Relaxed structures from a DFT study of Zn on Ir's site at the 1/2⟨110⟩ edge dislocation in Ir (Fm-3m)

They can include metastable forms and reference structures, such as a clean host or a free molecule. Learned potentials proposed many of the starting structures, and made any amorphous part.

The defect in the dipole's cell (Ir743Zn), relaxed in PBEsol with the first 502 atoms held:
744
Lattice="42.242 0 0 0.0701 26.5451 2.3458 0 0 9.383" pbc="T T T"
Ir 19.674 1.133 0.743
Ir 16.853 1.278 0.72
Ir 14.026 1.4 0.69
Ir 28.224 7.383 0.734
Ir 30.926 7.353 0.733
Ir 33.63 7.372 0.733
Ir 36.332 7.435 0.734
Ir 25.526 7.457 0.736
Ir 39.026 7.532 0.736
Ir 22.84 7.565 0.741
Ir 41.702 7.654 0.747
Ir 30.897 0.72 0.81
Ir 33.708 0.748 0.805
Ir 28.086 0.762 0.802
Ir 36.507 0.834 0.788
Ir 25.286 0.861 0.784
Ir 22.484 0.992 0.763
Ir 39.303 0.955 0.769
Ir 42.103 1.085 0.75
Ir 20.177 7.7 0.76
Ir 2.107 7.796 0.775
Ir 17.555 7.863 0.803
Ir 4.707 7.96 0.83
Ir 7.276 8.044 0.896
Ir 9.841 8.022 0.949
Ir 12.414 8.031 0.931
Ir 14.977 8.009 0.867
Ir 6.8 3.602 1.431
Ir 9.733 3.622 1.377
Ir 12.665 3.618 1.392
Ir 26.747 3.003 1.547
Ir 23.969 3.109 1.533
Ir 37.836 3.08 1.538
Ir 21.181 3.238 1.515
Ir 40.616 3.198 1.523
Ir 1.162 3.329 1.503
Ir 18.383 3.382 1.49
Ir 3.962 3.468 1.474
Ir 15.565 3.534 1.456
Ir 26.924 9.634 1.507
Ir 29.598 9.582 1.502
Ir 32.273 9.576 1.502
Ir 34.949 9.616 1.505
Ir 24.257 9.728 1.515
Ir 37.622 9.698 1.511
Ir 40.283 9.813 1.522
Ir 0.686 9.95 1.541
Ir 21.604 9.854 1.529
Ir 32.251 16.246 1.454
Ir 27.051 16.293 1.478
Ir 29.657 16.252 1.456
Ir 34.857 16.272 1.474
Ir 24.436 16.409 1.514
Ir 37.472 16.372 1.509
Ir 21.813 16.566 1.547
Ir 29.52 2.937 1.554
Ir 32.292 2.931 1.555
Ir 35.063 2.984 1.55
Ir 18.97 10.005 1.554
Ir 13.737 10.248 1.623
Ir 16.351 10.158 1.589
Ir 19.172 16.71 1.567
Ir 8.284 5.759 2.011
Ir 11.192 5.761 1.983
Ir 14.15 5.728 2.069
Ir 30.959 18.503 2.138
Ir 17.116 5.632 2.23
Ir 5.264 5.703 2.182
Ir 25.824 18.547 2.247
Ir 28.391 18.484 2.179
Ir 33.528 18.474 2.174
Ir 36.094 18.517 2.24
Ir 30.916 5.138 2.314
Ir 25.435 5.249 2.306
Ir 28.178 5.171 2.312
Ir 33.652 5.159 2.313
Ir 36.393 5.227 2.308
Ir 39.138 5.327 2.3
Ir 22.684 5.359 2.296
Ir 41.892 5.447 2.288
Ir 19.923 5.49 2.277
Ir 2.424 5.579 2.26
Ir 28.289 11.823 2.272
Ir 30.942 11.795 2.265
Ir 33.597 11.81 2.27
Ir 25.635 11.898 2.285
Ir 36.253 11.873 2.282
Ir 22.99 12.017 2.301
Ir 38.904 11.98 2.296
Ir 20.355 12.164 2.323
Ir 23.235 18.714 2.306
Ir 20.597 18.867 2.339
Ir 21.048 25.434 2.341
Ir 18.241 25.573 2.321
Ir 17.726 12.317 2.352
Ir 29.523 25.076 2.418
Ir 32.396 25.071 2.42
Ir 35.229 25.132 2.395
Ir 26.69 25.154 2.39
Ir 23.864 25.29 2.364
Ir 38.052 25.254 2.368
Ir 29.635 14.025 3.025
Ir 32.262 14.019 3.023
Ir 27.004 14.073 3.048
Ir 34.894 14.053 3.044
Ir 26.686 0.806 3.139
Ir 35.109 0.785 3.143
Ir 23.885 0.924 3.119
Ir 37.904 0.892 3.124
Ir 40.702 1.019 3.105
Ir 21.08 1.062 3.099
Ir 18.266 1.205 3.077
Ir 15.44 1.345 3.052
Ir 26.874 7.415 3.08
Ir 29.575 7.362 3.079
Ir 32.278 7.357 3.079
Ir 34.981 7.399 3.079
Ir 24.181 7.507 3.083
Ir 37.68 7.48 3.08
Ir 21.505 7.63 3.094
Ir 40.367 7.59 3.086
Ir 0.788 7.722 3.104
Ir 18.86 7.777 3.123
Ir 3.413 7.877 3.145
Ir 37.529 14.145 3.074
Ir 24.372 14.179 3.08
Ir 21.742 14.33 3.109
Ir 19.109 14.479 3.132
Ir 19.435 21.139 3.143
Ir 29.49 0.733 3.153
Ir 32.305 0.725 3.155
Ir 16.264 7.949 3.179
Ir 5.994 8.019 3.209
Ir 13.695 8.034 3.247
Ir 36.879 20.834 3.233
Ir 25.017 20.865 3.222
Ir 22.2 21.005 3.166
Ir 8.557 8.041 3.273
Ir 11.129 8.018 3.297
Ir 28.017 20.781 3.396
Ir 33.872 20.767 3.407
Ir 30.95 20.757 3.455
Ir 8.262 3.624 3.741
Ir 11.193 3.619 3.722
Ir 19.783 3.308 3.849
Ir 2.56 3.398 3.836
Ir 5.374 3.54 3.803
Ir 16.979 3.456 3.82
Ir 14.134 3.597 3.773
Ir 28.261 9.602 3.85
Ir 30.936 9.573 3.847
Ir 33.611 9.59 3.849
Ir 30.954 16.247 3.798
Ir 25.744 16.341 3.842
Ir 28.356 16.264 3.81
Ir 33.552 16.252 3.807
Ir 36.164 16.313 3.837
Ir 30.906 2.926 3.9
Ir 28.134 2.964 3.897
Ir 33.677 2.951 3.899
Ir 36.449 3.028 3.89
Ir 25.36 3.052 3.886
Ir 39.225 3.137 3.877
Ir 22.576 3.172 3.871
Ir 42.009 3.262 3.859
Ir 25.59 9.676 3.856
Ir 36.286 9.652 3.853
Ir 22.928 9.787 3.867
Ir 38.954 9.752 3.861
Ir 20.285 9.927 3.886
Ir 41.608 9.879 3.876
Ir 17.659 10.085 3.916
Ir 38.783 16.446 3.872
Ir 23.126 16.487 3.878
Ir 20.495 16.641 3.904
Ir 17.845 16.773 3.92
Ir 20.944 23.258 3.926
Ir 18.154 23.39 3.906
Ir 15.043 10.213 3.953
Ir 35.338 22.936 3.996
Ir 26.57 22.961 3.989
Ir 23.743 23.113 3.952
Ir 38.165 23.075 3.957
Ir 29.488 22.9 4.053
Ir 32.415 22.896 4.056
Ir 9.744 5.763 4.33
Ir 6.777 5.737 4.43
Ir 12.648 5.752 4.35
Ir 15.676 5.691 4.517
Ir 29.673 18.494 4.498
Ir 32.246 18.492 4.493
Ir 24.061 5.301 4.647
Ir 37.765 5.274 4.65
Ir 21.305 5.423 4.634
Ir 40.514 5.385 4.641
Ir 1.031 5.513 4.623
Ir 3.833 5.646 4.58
Ir 18.526 5.561 4.604
Ir 29.616 11.803 4.613
Ir 32.269 11.797 4.612
Ir 34.925 11.836 4.621
Ir 26.962 11.855 4.624
Ir 37.58 11.921 4.634
Ir 24.311 11.953 4.638
Ir 27.109 18.498 4.558
Ir 34.81 18.48 4.551
Ir 24.535 18.626 4.624
Ir 37.382 18.587 4.618
Ir 29.547 5.148 4.66
Ir 32.284 5.142 4.66
Ir 26.807 5.205 4.655
Ir 35.022 5.188 4.657
Ir 40.225 12.045 4.651
Ir 21.671 12.089 4.657
Ir 19.04 12.241 4.683
Ir 16.41 12.382 4.713
Ir 21.922 18.794 4.672
Ir 19.265 18.933 4.693
Ir 25.277 25.217 4.721
Ir 36.641 25.188 4.726
Ir 39.46 25.323 4.703
Ir 22.454 25.363 4.698
Ir 19.644 25.504 4.677
Ir 16.84 25.638 4.656
Ir 28.104 25.104 4.752
Ir 30.959 25.069 4.769
Ir 33.817 25.09 4.755
Ir 19.675 1.132 5.434
Ir 42.103 1.085 5.442
Ir 16.853 1.279 5.411
Ir 14.027 1.4 5.381
Ir 28.224 7.383 5.425
Ir 30.926 7.353 5.424
Ir 33.63 7.372 5.425
Ir 36.332 7.435 5.425
Ir 25.526 7.457 5.427
Ir 39.026 7.532 5.428
Ir 22.84 7.565 5.433
Ir 41.702 7.653 5.439
Ir 28.32 14.043 5.38
Ir 30.949 14.017 5.367
Ir 33.577 14.03 5.377
Ir 25.687 14.118 5.41
Ir 36.212 14.091 5.404
Ir 38.845 14.211 5.434
Ir 23.057 14.252 5.441
Ir 30.897 0.719 5.501
Ir 33.708 0.748 5.496
Ir 28.086 0.762 5.494
Ir 36.507 0.834 5.479
Ir 25.286 0.861 5.475
Ir 22.484 0.992 5.455
Ir 39.303 0.955 5.46
Ir 20.177 7.7 5.451
Ir 2.107 7.796 5.467
Ir 17.555 7.863 5.494
Ir 4.706 7.96 5.521
Ir 20.427 14.406 5.467
Ir 17.789 14.546 5.487
Ir 23.603 20.935 5.532
Ir 38.296 20.897 5.538
Ir 20.814 21.075 5.497
Ir 18.057 21.2 5.483
Ir 7.276 8.044 5.588
Ir 9.841 8.022 5.641
Ir 12.414 8.031 5.622
Ir 14.977 8.009 5.559
Ir 26.485 20.814 5.643
Ir 35.393 20.793 5.664
Ir 29.5 20.763 5.789
Ir 32.4 20.757 5.793
Ir 15.564 3.534 6.148
Ir 6.8 3.602 6.122
Ir 9.733 3.622 6.068
Ir 12.665 3.618 6.084
Ir 32.252 16.246 6.146
Ir 29.657 16.252 6.147
Ir 29.52 2.937 6.245
Ir 32.292 2.931 6.246
Ir 26.747 3.003 6.238
Ir 35.063 2.984 6.241
Ir 23.969 3.109 6.225
Ir 37.836 3.08 6.229
Ir 21.181 3.238 6.207
Ir 40.616 3.198 6.214
Ir 1.162 3.329 6.194
Ir 18.384 3.381 6.181
Ir 3.962 3.468 6.166
Ir 26.924 9.634 6.198
Ir 29.598 9.582 6.194
Ir 32.273 9.576 6.193
Ir 34.949 9.616 6.197
Ir 24.257 9.728 6.206
Ir 37.622 9.698 6.203
Ir 40.283 9.813 6.213
Ir 0.686 9.95 6.232
Ir 21.604 9.854 6.221
Ir 18.97 10.005 6.245
Ir 27.051 16.293 6.17
Ir 34.857 16.272 6.165
Ir 24.436 16.409 6.206
Ir 37.472 16.372 6.201
Ir 21.813 16.566 6.238
Ir 13.737 10.248 6.314
Ir 16.351 10.158 6.28
Ir 19.172 16.71 6.259
Ir 25.15 23.037 6.315
Ir 36.757 23.004 6.319
Ir 22.343 23.187 6.283
Ir 19.548 23.326 6.261
Ir 28.011 22.911 6.367
Ir 30.954 22.9 6.408
Ir 33.889 22.899 6.375
Ir 8.284 5.759 6.702
Ir 11.192 5.761 6.675
Ir 14.15 5.728 6.76
Ir 30.959 18.503 6.829
Ir 17.116 5.632 6.922
Ir 5.264 5.703 6.873
Ir 25.824 18.547 6.938
Ir 28.391 18.484 6.871
Ir 33.528 18.475 6.865
Ir 36.094 18.518 6.931
Ir 30.916 5.138 7.006
Ir 25.435 5.249 6.998
Ir 28.178 5.17 7.004
Ir 33.652 5.159 7.005
Ir 36.393 5.227 7
Ir 39.138 5.327 6.992
Ir 22.684 5.359 6.987
Ir 41.892 5.447 6.98
Ir 19.923 5.49 6.968
Ir 2.424 5.579 6.952
Ir 28.289 11.823 6.963
Ir 30.942 11.795 6.957
Ir 33.597 11.81 6.962
Ir 25.635 11.898 6.976
Ir 36.253 11.873 6.973
Ir 22.99 12.017 6.993
Ir 38.904 11.98 6.988
Ir 20.355 12.164 7.015
Ir 17.726 12.317 7.043
Ir 23.235 18.714 6.997
Ir 20.597 18.867 7.031
Ir 21.048 25.434 7.033
Ir 18.241 25.573 7.013
Ir 29.523 25.076 7.109
Ir 32.396 25.071 7.111
Ir 35.229 25.132 7.087
Ir 26.691 25.154 7.082
Ir 23.864 25.29 7.055
Ir 38.052 25.254 7.06
Ir 15.44 1.345 7.743
Ir 29.635 14.025 7.717
Ir 32.262 14.019 7.715
Ir 27.004 14.073 7.74
Ir 34.894 14.053 7.735
Ir 29.49 0.733 7.845
Ir 32.305 0.726 7.846
Ir 26.686 0.806 7.831
Ir 35.109 0.785 7.834
Ir 23.885 0.924 7.811
Ir 37.904 0.892 7.816
Ir 40.702 1.019 7.797
Ir 21.08 1.062 7.791
Ir 18.266 1.205 7.769
Ir 26.874 7.415 7.772
Ir 29.575 7.362 7.77
Ir 32.278 7.357 7.77
Ir 34.981 7.399 7.771
Ir 24.181 7.507 7.775
Ir 37.68 7.48 7.772
Ir 21.505 7.63 7.786
Ir 40.367 7.59 7.777
Ir 0.788 7.722 7.796
Ir 18.86 7.777 7.815
Ir 3.413 7.877 7.837
Ir 37.529 14.145 7.766
Ir 24.372 14.179 7.771
Ir 21.742 14.33 7.801
Ir 19.109 14.479 7.824
Ir 19.435 21.139 7.835
Ir 16.264 7.949 7.87
Ir 5.994 8.019 7.9
Ir 13.695 8.034 7.938
Ir 36.879 20.834 7.925
Ir 25.017 20.865 7.913
Ir 22.2 21.005 7.857
Ir 8.558 8.041 7.964
Ir 11.129 8.018 7.988
Ir 28.017 20.781 8.088
Ir 30.95 20.757 8.147
Ir 33.872 20.767 8.099
Ir 8.262 3.625 8.433
Ir 11.194 3.619 8.413
Ir 19.783 3.308 8.541
Ir 2.56 3.398 8.527
Ir 5.374 3.54 8.494
Ir 16.979 3.456 8.511
Ir 14.134 3.597 8.465
Ir 28.261 9.602 8.542
Ir 30.935 9.573 8.539
Ir 33.611 9.59 8.54
Ir 25.59 9.676 8.547
Ir 36.286 9.652 8.545
Ir 30.954 16.247 8.49
Ir 25.744 16.341 8.533
Ir 28.356 16.264 8.501
Ir 33.552 16.252 8.499
Ir 36.164 16.312 8.528
Ir 30.906 2.926 8.592
Ir 28.134 2.964 8.589
Ir 33.677 2.951 8.591
Ir 36.449 3.028 8.582
Ir 25.359 3.052 8.578
Ir 39.225 3.137 8.568
Ir 22.576 3.172 8.562
Ir 42.009 3.262 8.551
Ir 22.928 9.787 8.558
Ir 38.954 9.752 8.553
Ir 20.285 9.927 8.577
Ir 41.608 9.879 8.567
Ir 17.659 10.085 8.608
Ir 15.043 10.213 8.644
Ir 38.783 16.446 8.564
Ir 23.126 16.487 8.569
Ir 20.495 16.641 8.596
Ir 17.845 16.773 8.612
Ir 23.743 23.113 8.644
Ir 38.165 23.075 8.649
Ir 20.944 23.258 8.617
Ir 18.154 23.39 8.598
Ir 29.487 22.9 8.744
Ir 32.415 22.896 8.747
Ir 35.338 22.936 8.687
Ir 26.57 22.961 8.68
Ir 9.744 5.764 9.022
Ir 12.648 5.752 9.041
Ir 6.776 5.737 9.122
Ir 15.676 5.691 9.209
Ir 27.109 18.498 9.25
Ir 29.673 18.494 9.189
Ir 32.246 18.492 9.185
Ir 34.81 18.48 9.243
Ir 26.807 5.205 9.347
Ir 35.022 5.188 9.348
Ir 24.061 5.301 9.339
Ir 37.765 5.274 9.342
Ir 21.305 5.423 9.326
Ir 40.515 5.385 9.332
Ir 1.031 5.513 9.315
Ir 3.833 5.646 9.271
Ir 18.526 5.561 9.295
Ir 29.616 11.803 9.304
Ir 32.269 11.797 9.303
Ir 34.925 11.836 9.313
Ir 26.962 11.855 9.315
Ir 37.58 11.921 9.326
Ir 24.311 11.953 9.33
Ir 40.225 12.045 9.342
Ir 21.671 12.089 9.349
Ir 24.535 18.626 9.316
Ir 37.382 18.586 9.31
Ir 16.84 25.638 9.348
Ir 29.547 5.148 9.351
Ir 32.284 5.142 9.352
Ir 19.04 12.241 9.374
Ir 16.41 12.382 9.404
Ir 21.922 18.794 9.363
Ir 19.265 18.933 9.385
Ir 28.104 25.105 9.444
Ir 33.817 25.09 9.447
Ir 25.277 25.217 9.413
Ir 36.641 25.188 9.417
Ir 39.46 25.323 9.395
Ir 22.454 25.363 9.389
Ir 19.644 25.504 9.369
Ir 30.959 25.069 9.461
Ir 28.32 14.043 10.071
Ir 30.949 14.017 10.059
Ir 33.577 14.03 10.068
Ir 25.687 14.118 10.101
Ir 36.212 14.091 10.096
Ir 38.845 14.211 10.126
Ir 23.057 14.252 10.132
Ir 20.427 14.406 10.159
Ir 17.789 14.546 10.179
Ir 23.603 20.935 10.224
Ir 38.296 20.897 10.23
Ir 20.814 21.075 10.189
Ir 18.057 21.2 10.175
Ir 26.485 20.814 10.335
Ir 35.392 20.793 10.356
Ir 29.5 20.763 10.481
Ir 32.401 20.757 10.484
Ir 25.15 23.037 11.006
Ir 36.757 23.004 11.011
Ir 22.343 23.187 10.975
Ir 19.548 23.326 10.952
Ir 28.011 22.911 11.059
Ir 30.954 22.9 11.099
Ir 33.889 22.899 11.067
Ir 2.667 1.22 0.731
Ir 5.489 1.353 0.707
Ir 8.314 1.44 0.678
Ir 11.181 1.45 0.669
Ir 40.096 16.522 1.542
Ir 3.313 10.1 1.57
Ir 5.931 10.223 1.606
Ir 8.541 10.27 1.632
Ir 11.137 10.272 1.637
Ir 0.491 16.662 1.563
Ir 3.149 16.788 1.576
Ir 16.513 16.828 1.58
Ir 5.815 16.873 1.585
Ir 8.493 16.933 1.589
Ir 11.167 16.947 1.588
Ir 13.844 16.907 1.585
Ir 41.544 12.115 2.315
Ir 1.936 12.26 2.339
Ir 38.682 18.672 2.3
Ir 41.322 18.821 2.337
Ir 40.864 25.39 2.347
Ir 1.423 25.522 2.328
Ir 4.221 25.65 2.308
Ir 7.017 25.748 2.291
Ir 15.44 25.696 2.3
Ir 9.824 25.801 2.28
Ir 12.639 25.779 2.284
Ir 4.569 12.393 2.369
Ir 15.094 12.433 2.384
Ir 7.204 12.478 2.398
Ir 9.835 12.5 2.415
Ir 12.462 12.49 2.41
Ir 1.738 18.95 2.352
Ir 17.924 18.994 2.352
Ir 4.425 19.054 2.356
Zn 7.13 19.139 2.358
Ir 15.225 19.092 2.356
Ir 9.837 19.167 2.358
Ir 12.535 19.152 2.358
Ir 6.9 1.404 3.037
Ir 12.609 1.435 3.022
Ir 9.743 1.45 3.015
Ir 1.265 1.151 3.086
Ir 4.076 1.288 3.066
Ir 40.161 14.284 3.102
Ir 0.554 14.43 3.126
Ir 3.198 14.563 3.143
Ir 16.465 14.605 3.149
Ir 0.225 21.095 3.147
Ir 2.982 21.21 3.136
Ir 5.722 21.311 3.127
Ir 13.939 21.34 3.126
Ir 16.682 21.254 3.131
Ir 8.469 21.377 3.124
Ir 11.198 21.379 3.123
Ir 5.849 14.66 3.158
Ir 8.503 14.715 3.168
Ir 11.157 14.725 3.17
Ir 13.812 14.688 3.163
Ir 39.701 20.964 3.169
Ir 2.001 10.024 3.9
Ir 4.623 10.17 3.934
Ir 41.413 16.594 3.9
Ir 1.82 16.731 3.916
Ir 4.49 16.846 3.922
Ir 7.154 16.907 3.937
Ir 12.504 16.935 3.932
Ir 15.179 16.873 3.929
Ir 9.823 16.953 3.929
Ir 40.962 23.214 3.931
Ir 1.504 23.343 3.911
Ir 4.284 23.46 3.897
Ir 7.058 23.548 3.882
Ir 15.374 23.502 3.892
Ir 9.833 23.597 3.882
Ir 12.604 23.576 3.883
Ir 7.238 10.256 3.967
Ir 9.84 10.274 3.983
Ir 12.435 10.265 3.979
Ir 5.62 25.706 4.646
Ir 14.041 25.745 4.637
Ir 8.418 25.783 4.631
Ir 11.225 25.791 4.624
Ir 0.62 12.188 4.672
Ir 3.252 12.333 4.698
Ir 5.886 12.441 4.729
Ir 13.777 12.469 4.744
Ir 39.991 18.75 4.667
Ir 0.4 18.889 4.695
Ir 3.087 19.008 4.708
Ir 16.582 19.046 4.7
Ir 5.776 19.097 4.706
Ir 13.887 19.127 4.705
Ir 8.482 19.154 4.706
Ir 11.177 19.167 4.71
Ir 42.266 25.457 4.683
Ir 2.83 25.58 4.661
Ir 8.521 12.493 4.754
Ir 11.148 12.502 4.76
Ir 2.668 1.22 5.422
Ir 5.49 1.353 5.398
Ir 8.314 1.44 5.368
Ir 11.181 1.449 5.36
Ir 41.478 14.357 5.46
Ir 1.874 14.498 5.481
Ir 4.523 14.618 5.496
Ir 7.177 14.69 5.513
Ir 9.83 14.727 5.516
Ir 12.485 14.712 5.514
Ir 15.14 14.652 5.502
Ir 41.088 21.03 5.501
Ir 1.605 21.155 5.484
Ir 4.351 21.263 5.473
Ir 7.094 21.335 5.461
Ir 15.311 21.301 5.474
Ir 9.833 21.381 5.464
Ir 12.567 21.366 5.468
Ir 40.095 16.521 6.233
Ir 16.764 23.45 6.245
Ir 5.672 23.507 6.232
Ir 13.988 23.544 6.232
Ir 8.445 23.577 6.223
Ir 11.217 23.592 6.23
Ir 3.313 10.1 6.262
Ir 5.931 10.223 6.298
Ir 8.54 10.271 6.324
Ir 11.136 10.272 6.329
Ir 0.492 16.664 6.255
Ir 3.149 16.787 6.267
Ir 16.514 16.827 6.271
Ir 5.82 16.883 6.279
Ir 8.492 16.938 6.282
Ir 11.169 16.945 6.279
Ir 13.844 16.909 6.277
Ir 39.565 23.146 6.288
Ir 0.115 23.28 6.266
Ir 2.895 23.403 6.252
Ir 41.545 12.115 7.006
Ir 1.936 12.261 7.031
Ir 38.679 18.672 6.992
Ir 41.312 18.822 7.029
Ir 1.735 18.95 7.044
Ir 17.926 18.994 7.044
Ir 4.424 19.056 7.048
Ir 7.128 19.131 7.049
Ir 15.235 19.092 7.048
Ir 9.836 19.166 7.049
Ir 12.539 19.152 7.049
Ir 40.864 25.39 7.039
Ir 1.424 25.523 7.02
Ir 4.221 25.648 7.002
Ir 7.017 25.742 6.988
Ir 15.44 25.696 6.992
Ir 9.824 25.799 6.973
Ir 12.638 25.779 6.976
Ir 4.568 12.394 7.059
Ir 15.094 12.433 7.075
Ir 7.204 12.483 7.084
Ir 9.835 12.502 7.106
Ir 12.462 12.49 7.101
Ir 6.901 1.405 7.728
Ir 12.611 1.437 7.714
Ir 9.741 1.451 7.706
Ir 1.264 1.153 7.778
Ir 4.078 1.289 7.756
Ir 40.161 14.284 7.793
Ir 0.553 14.429 7.816
Ir 3.195 14.561 7.833
Ir 16.466 14.604 7.84
Ir 0.226 21.094 7.838
Ir 2.979 21.212 7.829
Ir 5.726 21.305 7.816
Ir 13.938 21.339 7.817
Ir 16.683 21.254 7.824
Ir 8.462 21.366 7.812
Ir 11.199 21.38 7.816
Ir 5.848 14.662 7.853
Ir 8.505 14.717 7.864
Ir 11.16 14.724 7.86
Ir 13.813 14.688 7.854
Ir 39.7 20.964 7.862
Ir 2.002 10.026 8.591
Ir 4.623 10.171 8.625
Ir 41.412 16.594 8.591
Ir 1.819 16.729 8.61
Ir 4.481 16.837 8.622
Ir 7.156 16.922 8.633
Ir 9.832 16.946 8.63
Ir 12.506 16.933 8.626
Ir 15.18 16.873 8.62
Ir 40.962 23.214 8.622
Ir 1.507 23.342 8.603
Ir 4.288 23.457 8.588
Ir 15.375 23.501 8.583
Ir 7.059 23.552 8.573
Ir 9.828 23.591 8.573
Ir 12.601 23.575 8.575
Ir 7.238 10.258 8.656
Ir 9.84 10.274 8.675
Ir 12.434 10.266 8.67
Ir 5.618 25.706 9.337
Ir 14.04 25.745 9.328
Ir 8.42 25.784 9.321
Ir 11.231 25.797 9.319
Ir 0.62 12.187 9.363
Ir 3.256 12.339 9.393
Ir 5.887 12.44 9.42
Ir 8.519 12.492 9.445
Ir 13.777 12.468 9.436
Ir 39.991 18.75 9.359
Ir 0.4 18.889 9.381
Ir 3.087 19.005 9.387
Ir 16.582 19.047 9.392
Ir 5.776 19.097 9.392
Ir 13.887 19.127 9.392
Ir 8.481 19.155 9.392
Ir 11.177 19.164 9.389
Ir 42.266 25.457 9.375
Ir 2.824 25.586 9.357
Ir 11.145 12.509 9.454
Ir 41.478 14.357 10.151
Ir 1.871 14.497 10.172
Ir 4.519 14.612 10.187
Ir 7.177 14.694 10.203
Ir 9.832 14.722 10.208
Ir 12.487 14.712 10.205
Ir 15.14 14.652 10.193
Ir 41.089 21.03 10.192
Ir 1.606 21.153 10.179
Ir 4.363 21.256 10.174
Ir 15.309 21.301 10.165
Ir 7.096 21.352 10.155
Ir 9.822 21.374 10.165
Ir 12.566 21.364 10.162
Ir 2.9 23.401 10.941
Ir 16.764 23.45 10.936
Ir 5.675 23.508 10.928
Ir 13.987 23.544 10.923
Ir 8.442 23.579 10.919
Ir 11.213 23.591 10.92
Ir 39.565 23.145 10.979
Ir 0.116 23.279 10.957
